Relaxed structures: Ima2 Ba2In2O5(100) on C2/m Ga2O3(100)

1 cell of Ba2In2O5(100) on 2 of Ga2O3(100), with [010] along [001]; the film is strained by +2.0% and −5.0% in the plane and +2.0% along its normal. The learned potential PET-MAD placed the film on the substrate, for up to three pairs of terminations. DFT then relaxed up to 6 Å on each side of the interface, with the rest of the substrate held and the rest of the film rigid, and the same atoms of each slab alone.

The interface (12 Ba, 32 Ga, 12 In and 78 O atoms), relaxed in r2SCAN+rVV10:
134
Lattice="0 5.807 0 -6.0793 0 0 0 0 64" pbc="T T F"
O -4.562 1.219 7.103
O -1.522 1.219 7.103
O -4.56 4.522 7.121
O -1.52 4.522 7.121
Ga -3.042 5.777 7.38
Ga -0.002 5.777 7.38
Ga -4.56 2.866 7.98
Ga -1.52 2.866 7.98
O -3.04 2.854 9.042
O 0 2.854 9.042
O -3.04 5.8 9.27
O 0 5.8 9.27
Ga -4.559 5.769 10.285
Ga -1.52 5.769 10.285
Ga -3.042 2.958 10.991
Ga -0.002 2.958 10.991
O -4.561 4.153 11.126
O -1.522 4.153 11.126
O -4.561 1.573 11.195
O -1.521 1.573 11.195
O -3.04 2.749 13.014
O 0 2.749 13.014
O -3.04 0.141 13.102
O 0 0.141 13.102
Ga -4.559 1.353 13.182
Ga -1.52 1.353 13.182
Ga -3.04 4.341 13.99
Ga 0 4.341 13.99
O -4.559 4.299 15.029
O -1.52 4.299 15.029
O -4.559 1.485 15.113
O -1.52 1.485 15.113
Ga -3.04 1.442 16.151
Ga 0 1.442 16.151
Ga -4.559 4.431 16.959
Ga -1.52 4.431 16.959
O -3.04 5.643 17.039
O 0 5.643 17.039
O -3.04 3.035 17.127
O 0 3.035 17.127
O -4.559 1.599 19.044
O -1.52 1.599 19.044
O -4.559 4.206 18.956
O -1.52 4.206 18.956
Ga -3.04 2.811 19.124
Ga 0 2.811 19.124
Ga -4.559 5.799 19.931
Ga -1.52 5.799 19.931
O -3.04 5.756 20.97
O 0 5.756 20.97
O -3.04 2.943 21.054
O 0 2.943 21.054
Ga -4.559 2.9 22.093
Ga -1.52 2.9 22.093
Ga -3.04 0.081 22.901
Ga 0 0.081 22.901
O -4.559 1.293 22.98
O -1.52 1.293 22.98
O -4.559 4.492 23.069
O -1.52 4.492 23.069
O -0.001 3.063 24.937
O -6.071 5.661 24.898
O -3.034 5.666 24.894
O -3.052 3.04 25.038
Ga -4.568 4.267 25.041
Ga -1.543 4.252 25.054
Ga -5.924 1.47 25.817
Ga -2.978 1.417 25.927
O -1.372 1.487 26.842
O -4.489 1.342 26.986
O -4.684 4.326 26.959
O -1.673 4.473 27.002
Ga -0.117 4.742 27.94
Ga -3.186 4.061 27.995
Ga -1.134 1.901 28.683
O -2.892 2.404 28.816
O -0.075 0.443 28.997
Ga -4.295 1.091 29.192
O -0.191 3.399 29.19
O -3.637 5.138 29.423
O -4.577 1.842 30.794
In -4.836 3.852 30.801
O -5.039 4.404 32.672
O -1.702 1.146 32.989
Ba -4.945 1.273 33.326
Ba -1.803 4.307 33.318
In -1.847 1.335 35.097
O -3.354 2.826 35.071
O -0.299 2.793 35.124
In -4.88 4.221 35.319
O -3.377 5.663 35.254
O -0.313 5.662 35.312
Ba -4.855 1.361 37.063
Ba -1.815 4.179 37.063
O -1.979 1.568 37.529
O -5.019 3.972 37.529
O -5.667 0.609 39.461
In -1.653 0.984 39.461
In -4.692 4.556 39.461
O -2.627 4.931 39.461
O -1.979 1.568 41.394
O -5.019 3.973 41.393
Ba -4.856 1.361 41.86
Ba -1.816 4.179 41.859
O -3.346 5.651 43.61
O -0.306 5.696 43.61
In -1.847 1.318 43.718
In -4.887 4.222 43.718
O -0.306 2.747 43.826
O -3.346 2.793 43.826
Ba -4.855 1.276 45.576
Ba -1.816 4.265 45.577
O -1.979 1.069 46.042
O -5.019 4.471 46.042
In -1.653 1.653 47.975
O -5.667 2.028 47.974
O -2.627 3.513 47.975
In -4.692 3.887 47.975
O -1.979 1.069 49.907
O -5.019 4.471 49.907
Ba -4.856 1.276 50.373
Ba -1.816 4.265 50.373
O -3.37 2.787 52.069
O -0.314 2.781 52.127
In -4.881 4.217 52.151
In -1.839 1.309 52.329
O -3.346 5.616 52.308
O -0.287 5.665 52.364
Ba -1.832 4.146 54.08
Ba -4.776 1.35 54.238
O -2.001 1.527 54.408
O -4.849 4.008 54.643
In -4.87 4.614 56.547
O -4.912 0.68 56.944

The strained slab of Ima2 Ba2In2O5(100) alone (12 Ba, 12 In and 30 O atoms), relaxed in r2SCAN+rVV10:
54
Lattice="0 5.807 0 -6.0793 0 0 0 0 40.32" pbc="T T F"
O -4.936 1.834 6.675
In -4.878 3.579 7.342
O -4.829 4.476 9.051
O -2.026 1.133 9.453
Ba -4.766 1.239 9.717
Ba -1.843 4.337 9.774
In -1.834 1.346 11.534
O -0.269 2.781 11.484
O -3.343 2.845 11.556
O -0.301 5.67 11.69
In -4.882 4.22 11.786
O -3.382 5.667 11.757
Ba -4.856 1.364 13.504
Ba -1.816 4.182 13.503
O -1.98 1.571 13.969
O -5.02 3.975 13.969
O -5.667 0.612 15.902
In -1.654 0.986 15.902
In -4.693 4.559 15.902
O -2.628 4.934 15.902
O -1.98 1.571 17.834
O -5.019 3.976 17.834
Ba -4.857 1.364 18.3
Ba -1.817 4.182 18.3
O -3.347 5.653 20.05
O -0.307 5.699 20.05
In -1.848 1.321 20.158
In -4.888 4.224 20.159
O -0.307 2.75 20.267
O -3.346 2.795 20.267
Ba -4.856 1.278 22.017
Ba -1.816 4.267 22.017
O -1.98 1.071 22.483
O -5.02 4.474 22.483
In -1.654 1.655 24.415
O -5.668 2.03 24.415
O -2.628 3.515 24.415
In -4.693 3.89 24.415
O -1.98 1.072 26.348
O -5.02 4.474 26.348
Ba -4.856 1.278 26.814
Ba -1.817 4.267 26.814
O -3.371 2.79 28.509
O -0.314 2.783 28.567
In -4.882 4.219 28.591
O -3.347 5.618 28.749
In -1.839 1.312 28.77
O -0.287 5.667 28.805
Ba -1.833 4.149 30.521
Ba -4.777 1.353 30.678
O -2.002 1.53 30.848
O -4.85 4.011 31.084
In -4.871 4.617 32.987
O -4.913 0.683 33.385
